Relaxed structures: Zr3AlSe

In Zr3AlSe, a fraction x of the Al atoms was replaced by Ga. Every composition used one cell of 10 atoms with 2 of these sites, and the atoms and the lattice relaxed.

Zr3AlSe (Cmcm), relaxed in optPBE-vdW (VASP):
{"group": "Cmcm", "cell": {"a": 3.48, "b": 12.991, "c": 9.655}, "sites": [["Al", "4c", 0, 0.2642, 0.25], ["Se", "4a", 0, 0, 0], ["Zr", "4c", 0, 0.0643, 0.75], ["Zr", "8f", 0, 0.3422, 0.5547]]}

Zr3AlSe (Cmcm), relaxed in r2SCAN+SOC (our DFT code):
{"group": "Cmcm", "cell": {"a": 3.484, "b": 12.88, "c": 9.59}, "sites": [["Al", "4c", 0, 0.2628, 0.25], ["Se", "4a", 0, 0, 0], ["Zr", "4c", 0, 0.0645, 0.75], ["Zr", "8f", 0, 0.3437, 0.5538]]}

Zr3AlSe (Cmcm), relaxed in HSE12s (our DFT code):
{"group": "Cmcm", "cell": {"a": 3.458, "b": 12.865, "c": 9.555}, "sites": [["Al", "4c", 0, 0.2628, 0.25], ["Se", "4a", 0, 0, 0], ["Zr", "4c", 0, 0.0631, 0.75], ["Zr", "8f", 0, 0.3441, 0.553]]}

Zr6AlGaSe2 (Amm2), relaxed in PBEsol (our DFT code):
{"group": "Amm2", "cell": {"a": 9.467, "b": 3.483, "c": 12.555}, "sites": [["Al", "2a", 0, 0, 0.2614], ["Ga", "2b", 0.5, 0, 0.7381], ["Se", "4c", 0.2519, 0, 0.999], ["Zr", "2a", 0, 0, 0.9358], ["Zr", "2b", 0.5, 0, 0.0701], ["Zr", "4c", 0.1962, 0, 0.6546], ["Zr", "4c", 0.3082, 0, 0.3436]]}

Zr6AlGaSe2 (Amm2), relaxed in optPBE-vdW (VASP):
{"group": "Amm2", "cell": {"a": 9.593, "b": 3.505, "c": 12.89}, "sites": [["Al", "2a", 0, 0, 0.264], ["Ga", "2b", 0.5, 0, 0.7364], ["Se", "4c", 0.252, 0, 0.999], ["Zr", "2a", 0, 0, 0.9355], ["Zr", "2b", 0.5, 0, 0.0702], ["Zr", "4c", 0.1936, 0, 0.6566], ["Zr", "4c", 0.3081, 0, 0.3412]]}

Zr6AlGaSe2 (Amm2), relaxed in r2SCAN+SOC (our DFT code):
{"group": "Amm2", "cell": {"a": 9.516, "b": 3.507, "c": 12.79}, "sites": [["Al", "2a", 0, 0, 0.2626], ["Ga", "2b", 0.5, 0, 0.7375], ["Se", "4c", 0.252, 0, 0.9991], ["Zr", "2a", 0, 0, 0.9349], ["Zr", "2b", 0.5, 0, 0.071], ["Zr", "4c", 0.1946, 0, 0.6552], ["Zr", "4c", 0.3079, 0, 0.3427]]}

Zr6AlGaSe2 (Amm2), relaxed in HSE06 (our DFT code):
{"group": "Amm2", "cell": {"a": 9.513, "b": 3.461, "c": 12.832}, "sites": [["Al", "2a", 0, 0, 0.2631], ["Ga", "2b", 0.5, 0, 0.7365], ["Se", "4c", 0.2514, 0, 0.9994], ["Zr", "2a", 0, 0, 0.9368], ["Zr", "2b", 0.5, 0, 0.0675], ["Zr", "4c", 0.1959, 0, 0.6557], ["Zr", "4c", 0.3062, 0, 0.343]]}

Zr6AlGaSe2 (Amm2), relaxed in HSE12s (our DFT code):
{"group": "Amm2", "cell": {"a": 9.507, "b": 3.467, "c": 12.817}, "sites": [["Al", "2a", 0, 0, 0.2631], ["Ga", "2b", 0.5, 0, 0.7366], ["Se", "4c", 0.2514, 0, 0.9994], ["Zr", "2a", 0, 0, 0.9368], ["Zr", "2b", 0.5, 0, 0.0674], ["Zr", "4c", 0.1956, 0, 0.6553], ["Zr", "4c", 0.3062, 0, 0.3434]]}

Zr3GaSe (Cmcm), relaxed in PBEsol (our DFT code):
{"group": "Cmcm", "cell": {"a": 3.62, "b": 12.179, "c": 9.313}, "sites": [["Ga", "4c", 0, 0.2567, 0.25], ["Se", "4a", 0, 0, 0], ["Zr", "4c", 0, 0.0768, 0.75], ["Zr", "8f", 0, 0.3469, 0.5587]]}

Zr3GaSe (Cmcm), relaxed in optPBE-vdW (VASP):
{"group": "Cmcm", "cell": {"a": 3.544, "b": 12.76, "c": 9.523}, "sites": [["Ga", "4c", 0, 0.2627, 0.25], ["Se", "4a", 0, 0, 0], ["Zr", "4c", 0, 0.0713, 0.75], ["Zr", "8f", 0, 0.3426, 0.5594]]}

Zr3GaSe (Cmcm), relaxed in r2SCAN+SOC (our DFT code):
{"group": "Cmcm", "cell": {"a": 3.557, "b": 12.642, "c": 9.422}, "sites": [["Ga", "4c", 0, 0.261, 0.25], ["Se", "4a", 0, 0, 0], ["Zr", "4c", 0, 0.0733, 0.75], ["Zr", "8f", 0, 0.3443, 0.559]]}

Zr3GaSe (Cmcm), relaxed in HSE06 (our DFT code):
{"group": "Cmcm", "cell": {"a": 3.473, "b": 12.772, "c": 9.46}, "sites": [["Ga", "4c", 0, 0.2633, 0.25], ["Se", "4a", 0, 0, 0], ["Zr", "4c", 0, 0.0679, 0.75], ["Zr", "8f", 0, 0.3436, 0.5572]]}

Zr3GaSe (Cmcm), relaxed in HSE12s (our DFT code):
{"group": "Cmcm", "cell": {"a": 3.48, "b": 12.751, "c": 9.456}, "sites": [["Ga", "4c", 0, 0.2632, 0.25], ["Se", "4a", 0, 0, 0], ["Zr", "4c", 0, 0.0677, 0.75], ["Zr", "8f", 0, 0.3441, 0.5574]]}
